Relaxed structures from a DFT study of Si2H6 adsorbed on Ru(0001) precovered with 5.9 O per nm²

They can include metastable forms and reference structures, such as a clean host or a free molecule. Learned potentials proposed many of the starting structures, and made any amorphous part.

A slab (H6O6Ru64Si2), relaxed in rev-vdW-DF2 with the first 32 atoms held:
78
Lattice="10.8425 0 0 -5.4212 9.3898 0 0 0 22.5" pbc="T T F"
Ru 0 1.565 6
Ru 2.711 1.565 6
Ru 5.421 1.565 6
Ru 8.132 1.565 6
Ru -1.355 3.912 6
Ru 1.355 3.912 6
Ru 4.066 3.912 6
Ru 6.777 3.912 6
Ru -2.711 6.26 6
Ru 0 6.26 6
Ru 2.711 6.26 6
Ru 5.421 6.26 6
Ru -4.066 8.607 6
Ru -1.355 8.607 6
Ru 1.355 8.607 6
Ru 4.066 8.607 6
Ru 1.355 0.783 8.138
Ru 4.066 0.783 8.138
Ru 6.777 0.783 8.138
Ru 9.487 0.783 8.138
Ru 0 3.13 8.138
Ru 2.711 3.13 8.138
Ru 5.421 3.13 8.138
Ru 8.132 3.13 8.138
Ru -1.355 5.477 8.138
Ru 1.355 5.477 8.138
Ru 4.066 5.477 8.138
Ru 6.777 5.477 8.138
Ru -2.711 7.825 8.138
Ru 0 7.825 8.138
Ru 2.711 7.825 8.138
Ru 5.421 7.825 8.138
Ru 5.42 1.568 10.245
Ru -1.36 8.616 10.249
Ru 2.73 1.546 10.268
Ru 8.136 1.547 10.261
Ru -0.003 1.562 10.267
Ru -1.34 3.926 10.254
Ru 1.345 3.935 10.255
Ru 4.09 3.933 10.264
Ru 6.755 3.929 10.269
Ru 0.003 6.233 10.266
Ru -2.706 6.256 10.266
Ru 2.709 6.253 10.258
Ru 5.422 6.253 10.268
Ru -4.061 8.593 10.272
Ru 1.348 8.611 10.302
Ru 4.068 8.601 10.259
Ru 2.743 3.144 12.34
Ru 8.109 3.154 12.334
Ru 1.362 0.74 12.378
Ru 6.825 0.743 12.376
Ru 9.458 0.715 12.402
Ru 4.059 0.773 12.405
Ru 0.006 3.115 12.432
Ru 5.426 3.171 12.364
Ru -1.326 5.442 12.434
Ru 6.755 5.447 12.424
Ru 1.333 5.466 12.422
Ru 4.096 5.456 12.426
Ru -2.708 7.867 12.423
Ru 2.681 7.893 12.373
Ru 5.435 7.862 12.369
Ru 0.006 7.825 12.451
O 5.5 1.605 13.583
O -2.721 6.226 13.62
O 2.722 6.322 13.593
O 5.427 6.344 13.644
O 0.024 6.23 13.691
O -1.363 8.654 13.688
H 3.045 3.221 14.009
H 7.853 3.195 14.026
H 1.435 0.631 14.095
H 9.387 0.598 14.11
Si 1.449 2.399 14.159
Si 9.413 2.39 14.159
H 1.473 2.431 15.649
H 9.408 2.409 15.65

A slab (H6O6Ru64Si2), relaxed in rev-vdW-DF2 with the first 32 atoms held:
78
Lattice="10.8425 0 0 -5.4212 9.3898 0 0 0 22.5" pbc="T T F"
Ru 0 1.565 6
Ru 2.711 1.565 6
Ru 5.421 1.565 6
Ru 8.132 1.565 6
Ru -1.355 3.912 6
Ru 1.355 3.912 6
Ru 4.066 3.912 6
Ru 6.777 3.912 6
Ru -2.711 6.26 6
Ru 0 6.26 6
Ru 2.711 6.26 6
Ru 5.421 6.26 6
Ru -4.066 8.607 6
Ru -1.355 8.607 6
Ru 1.355 8.607 6
Ru 4.066 8.607 6
Ru 1.355 0.783 8.138
Ru 4.066 0.783 8.138
Ru 6.777 0.783 8.138
Ru 9.487 0.783 8.138
Ru 0 3.13 8.138
Ru 2.711 3.13 8.138
Ru 5.421 3.13 8.138
Ru 8.132 3.13 8.138
Ru -1.355 5.477 8.138
Ru 1.355 5.477 8.138
Ru 4.066 5.477 8.138
Ru 6.777 5.477 8.138
Ru -2.711 7.825 8.138
Ru 0 7.825 8.138
Ru 2.711 7.825 8.138
Ru 5.421 7.825 8.138
Ru 0.009 6.255 10.247
Ru 0.017 1.544 10.252
Ru 2.709 1.558 10.257
Ru 5.41 1.568 10.26
Ru 8.14 1.56 10.263
Ru -1.365 3.927 10.264
Ru 1.383 3.932 10.254
Ru 4.06 3.916 10.291
Ru 6.768 3.92 10.26
Ru 2.708 6.226 10.254
Ru -2.709 6.256 10.271
Ru 5.426 6.264 10.257
Ru -4.076 8.613 10.282
Ru -1.351 8.608 10.271
Ru 1.338 8.608 10.264
Ru 4.093 8.604 10.252
Ru 5.437 3.121 12.301
Ru 0.022 3.151 12.328
Ru 2.704 7.795 12.328
Ru 1.31 0.756 12.433
Ru 4.122 0.777 12.415
Ru 6.738 0.801 12.378
Ru 9.482 0.785 12.424
Ru 2.716 3.218 12.376
Ru 8.096 3.154 12.378
Ru 1.433 5.433 12.377
Ru 3.992 5.428 12.376
Ru 6.81 5.432 12.415
Ru -1.391 5.46 12.404
Ru -0.003 7.865 12.404
Ru 5.421 7.877 12.433
Ru -2.725 7.833 12.591
O 2.732 1.681 13.582
O 0.095 6.205 13.58
O 5.332 6.184 13.582
O -2.706 6.137 13.734
O -1.247 8.664 13.734
O -4.161 8.662 13.77
H 0.215 3.359 14.01
H 2.62 7.522 14.009
H 6.62 0.79 14.097
H 8.048 3.263 14.098
Si -1.263 2.391 14.156
Si 2.719 9.287 14.156
H -1.225 2.375 15.646
H 2.75 9.262 15.646
